Relaxed surfaces of GdAuSi (P-6m2)

Miller indices refer to the conventional cell with roughly a = 4.3 Å, c = 4.0 Å. A slab's termination, or an adsorbate's site, needn't be the most stable one. Unless it was free, the lattice is the bulk crystal's, which may come from another functional.

A (10-10) slab (4 Au, 4 Gd and 4 Si atoms, net moment 28.8 μB), relaxed in RPBE with the first 6 atoms held:
12
Lattice="4.1227 0 0 0 8.6135 0 0 0 22.8795" pbc="T T F"
Si 2.061 0 10.196
Si 2.061 4.307 10.196
Gd 0 2.153 11.44
Gd 0 6.46 11.44
Au 2.061 0 12.683
Au 2.061 4.307 12.683
Gd 0 0.003 8.109
Au 2.061 2.193 8.974
Au 2.061 6.422 8.975
Si 2.061 2.142 13.953
Si 2.061 6.472 13.954
Gd 0 0 14.831

A (10-10) slab (4 Au, 4 Gd and 4 Si atoms, net moment 28.6 μB), relaxed in RPBE with the first 7 atoms held:
12
Lattice="4.1227 0 0 0 8.6135 0 0 0 22.8795" pbc="T T F"
Gd 0 0.003 6.859
Au 2.061 2.193 7.724
Au 2.061 6.422 7.725
Si 2.061 0 8.946
Si 2.061 4.307 8.946
Gd 0 2.153 10.19
Gd 0 6.46 10.19
Au 2.061 0 11.31
Au 2.061 4.307 11.587
Si 2.061 2.086 12.686
Si 2.061 6.528 12.686
Gd 0 0 13.537

A (10-10) slab (4 Au, 4 Gd and 4 Si atoms, net moment 28.8 μB), relaxed in RPBE with the first 7 atoms held:
12
Lattice="4.1227 0 0 0 8.6135 0 0 0 22.8795" pbc="T T F"
Gd 0 0 6.799
Si 2.061 2.142 7.677
Si 2.061 6.472 7.675
Au 2.061 0 8.946
Au 2.061 4.307 8.946
Gd 0 2.153 10.19
Gd 0 6.46 10.19
Si 2.061 0 11.402
Si 2.062 4.307 11.491
Au 2.061 2.175 12.662
Au 2.061 6.439 12.662
Gd 0 0 13.507

A (10-10) slab with H added as an adsorbate (8 Au, 8 Gd, 1 H and 8 Si atoms, net moment 57.5 μB), relaxed in RPBE with the first 14 atoms held:
25
Lattice="8.2454 0 0 0 8.6135 0 0 0 22.8795" pbc="T T F"
Gd 0 0 6.799
Gd 4.122 0 6.799
Si 2.061 2.142 7.677
Si 6.184 2.142 7.677
Si 2.061 6.472 7.675
Si 6.184 6.472 7.675
Au 2.061 0 8.946
Au 6.184 0 8.946
Au 2.061 4.307 8.946
Au 6.184 4.307 8.946
Gd 0 2.153 10.19
Gd 4.123 2.153 10.19
Gd 0 6.46 10.19
Gd 4.123 6.46 10.19
Si 2.061 8.595 11.38
Si 6.184 8.606 11.417
Si 2.061 4.31 11.472
Si 6.184 4.288 11.483
Au 2.062 2.171 12.642
Au 6.184 6.422 12.642
Au 6.184 2.155 12.67
Au 2.061 6.331 12.776
Gd 0.051 8.564 13.5
Gd 4.072 8.563 13.5
H 2.061 7.274 14.335

A (10-10) slab with H added as an adsorbate (8 Au, 8 Gd, 1 H and 8 Si atoms, net moment 57.2 μB), relaxed in RPBE with the first 14 atoms held:
25
Lattice="8.2454 0 0 0 8.6135 0 0 0 22.8795" pbc="T T F"
Gd 0 0.003 6.859
Gd 4.122 0.003 6.859
Au 2.061 2.193 7.724
Au 6.183 2.193 7.724
Au 2.061 6.422 7.725
Au 6.184 6.422 7.725
Si 2.061 0 8.946
Si 6.184 0 8.946
Si 2.061 4.307 8.946
Si 6.184 4.307 8.946
Gd 0 2.153 10.19
Gd 4.123 2.153 10.19
Gd 0 6.46 10.19
Gd 4.123 6.46 10.19
Au 2.059 0.008 11.315
Au 6.171 8.591 11.318
Au 2.087 4.322 11.579
Au 6.132 4.297 11.552
Si 2.059 2.105 12.684
Si 6.171 2.083 12.677
Si 2.24 6.546 12.681
Si 6.179 6.501 12.761
H 7.806 6.502 12.794
Gd 0.009 0.008 13.506
Gd 4.143 0.069 13.557

A (10-10) slab with H added as an adsorbate (8 Au, 8 Gd, 1 H and 8 Si atoms, net moment 57.6 μB), relaxed in RPBE with the first 14 atoms held:
25
Lattice="8.2454 0 0 0 8.6135 0 0 0 22.8795" pbc="T T F"
Gd 0 0 6.799
Gd 4.122 0 6.799
Si 2.061 2.142 7.677
Si 6.184 2.142 7.677
Si 2.061 6.472 7.675
Si 6.184 6.472 7.675
Au 2.061 0 8.946
Au 6.184 0 8.946
Au 2.061 4.307 8.946
Au 6.184 4.307 8.946
Gd 0 2.153 10.19
Gd 4.123 2.153 10.19
Gd 0 6.46 10.19
Gd 4.123 6.46 10.19
Si 6.184 0 11.397
Si 6.184 4.307 11.441
Si 2.061 0 11.465
Si 2.062 4.307 11.497
Au 6.184 2.203 12.573
Au 6.184 6.411 12.573
Au 2.061 2.16 12.669
Au 2.061 6.454 12.669
Gd 4.277 -0.001 13.633
Gd 8.091 -0.001 13.633
H 6.184 8.612 14.902
